Relaxed crystal structures

AgCu3In4Te8 (P1), relaxed in r2SCAN+rVV10:
{"group": "P1", "cell": {"a": 6.255, "b": 7.669, "c": 11.719, "alpha": 77.33, "beta": 74.52, "gamma": 65.94}, "sites": [["Ag", "1a", 0, 0, 0], ["Cu", "1a", -0.002, 0.5024, 0.4978], ["Cu", "1a", 0.7463, 0.1274, 0.3798], ["Cu", "1a", 0.7517, 0.6254, 0.8675], ["In", "1a", 0.2471, 0.3764, 0.1273], ["In", "1a", 0.2506, 0.8768, 0.6197], ["In", "1a", 0.5002, 0.2561, 0.7444], ["In", "1a", 0.4981, 0.7466, 0.2529], ["Te", "1a", 0.0875, 0.813, 0.4357], ["Te", "1a", 0.1013, 0.3305, 0.9322], ["Te", "1a", 0.3682, 0.2085, 0.5452], ["Te", "1a", 0.4005, 0.6872, 0.0475], ["Te", "1a", 0.6386, 0.064, 0.1994], ["Te", "1a", 0.6573, 0.5658, 0.6828], ["Te", "1a", 0.8674, 0.9218, 0.8163], ["Te", "1a", 0.8731, 0.4206, 0.3301]]}

Cu3AuGa4Te8 (P1), relaxed in r2SCAN+rVV10:
{"group": "P1", "cell": {"a": 6.054, "b": 7.38, "c": 11.304, "alpha": 77.64, "beta": 74.47, "gamma": 65.78}, "sites": [["Au", "1a", 0, 0, 0], ["Cu", "1a", -0.0038, 0.5016, 0.4984], ["Cu", "1a", 0.7457, 0.127, 0.3784], ["Cu", "1a", 0.7493, 0.6252, 0.8691], ["Ga", "1a", 0.2471, 0.3756, 0.1267], ["Ga", "1a", 0.2475, 0.8768, 0.621], ["Ga", "1a", 0.4985, 0.2549, 0.7452], ["Ga", "1a", 0.4969, 0.7471, 0.2526], ["Te", "1a", 0.1084, 0.8123, 0.4362], ["Te", "1a", 0.12, 0.3277, 0.9331], ["Te", "1a", 0.3673, 0.1966, 0.5562], ["Te", "1a", 0.3951, 0.6789, 0.0583], ["Te", "1a", 0.6193, 0.063, 0.1969], ["Te", "1a", 0.6331, 0.5655, 0.6837], ["Te", "1a", 0.8663, 0.9325, 0.8083], ["Te", "1a", 0.8723, 0.4317, 0.3186]]}

AgCu3Ga4Te8 (P1), relaxed in r2SCAN+rVV10:
{"group": "P1", "cell": {"a": 6.069, "b": 7.386, "c": 11.328, "alpha": 77.75, "beta": 74.46, "gamma": 65.73}, "sites": [["Ag", "1a", 0, 0, 0], ["Cu", "1a", -0.0038, 0.5015, 0.4991], ["Cu", "1a", 0.7459, 0.1267, 0.3793], ["Cu", "1a", 0.749, 0.625, 0.8695], ["Ga", "1a", 0.247, 0.3752, 0.128], ["Ga", "1a", 0.248, 0.8766, 0.6208], ["Ga", "1a", 0.4984, 0.2561, 0.7446], ["Ga", "1a", 0.4972, 0.7454, 0.2544], ["Te", "1a", 0.1085, 0.8116, 0.4368], ["Te", "1a", 0.123, 0.3303, 0.933], ["Te", "1a", 0.3669, 0.1967, 0.5566], ["Te", "1a", 0.3983, 0.6754, 0.0606], ["Te", "1a", 0.6155, 0.0622, 0.1993], ["Te", "1a", 0.6333, 0.5658, 0.6839], ["Te", "1a", 0.865, 0.9331, 0.8061], ["Te", "1a", 0.8727, 0.431, 0.3197]]}

Cu3AuIn4Te8 (P1), relaxed in r2SCAN+rVV10:
{"group": "P1", "cell": {"a": 6.243, "b": 7.657, "c": 11.696, "alpha": 77.33, "beta": 74.53, "gamma": 65.96}, "sites": [["Au", "1a", 0, 0, 0], ["Cu", "1a", -0.0028, 0.5028, 0.497], ["Cu", "1a", 0.7461, 0.1281, 0.378], ["Cu", "1a", 0.751, 0.6263, 0.8671], ["In", "1a", 0.2468, 0.3768, 0.1256], ["In", "1a", 0.2491, 0.8776, 0.6196], ["In", "1a", 0.4996, 0.2554, 0.7445], ["In", "1a", 0.4974, 0.7482, 0.2511], ["Te", "1a", 0.0867, 0.8138, 0.4348], ["Te", "1a", 0.0976, 0.3282, 0.932], ["Te", "1a", 0.3682, 0.2088, 0.5441], ["Te", "1a", 0.3964, 0.691, 0.0453], ["Te", "1a", 0.6421, 0.0646, 0.1964], ["Te", "1a", 0.6566, 0.5663, 0.6824], ["Te", "1a", 0.8682, 0.9219, 0.8184], ["Te", "1a", 0.8726, 0.4215, 0.3287]]}

AgAu3In4Te8 (P1), relaxed in r2SCAN+rVV10:
{"group": "P1", "cell": {"a": 6.42, "b": 7.84, "c": 11.997, "alpha": 77.57, "beta": 74.47, "gamma": 65.83}, "sites": [["Ag", "1a", 0, 0, 0], ["Au", "1a", 0.0017, 0.4989, 0.5008], ["Au", "1a", 0.753, 0.124, 0.3766], ["Au", "1a", 0.7487, 0.6235, 0.8756], ["In", "1a", 0.2511, 0.3737, 0.1265], ["In", "1a", 0.2515, 0.8742, 0.625], ["In", "1a", 0.5012, 0.2506, 0.7494], ["In", "1a", 0.5015, 0.7479, 0.2517], ["Te", "1a", 0.1138, 0.8109, 0.4382], ["Te", "1a", 0.1168, 0.3152, 0.9373], ["Te", "1a", 0.3759, 0.1932, 0.5565], ["Te", "1a", 0.379, 0.6895, 0.0587], ["Te", "1a", 0.6342, 0.0615, 0.1908], ["Te", "1a", 0.639, 0.5621, 0.6875], ["Te", "1a", 0.8741, 0.9305, 0.8162], ["Te", "1a", 0.8764, 0.4301, 0.32]]}
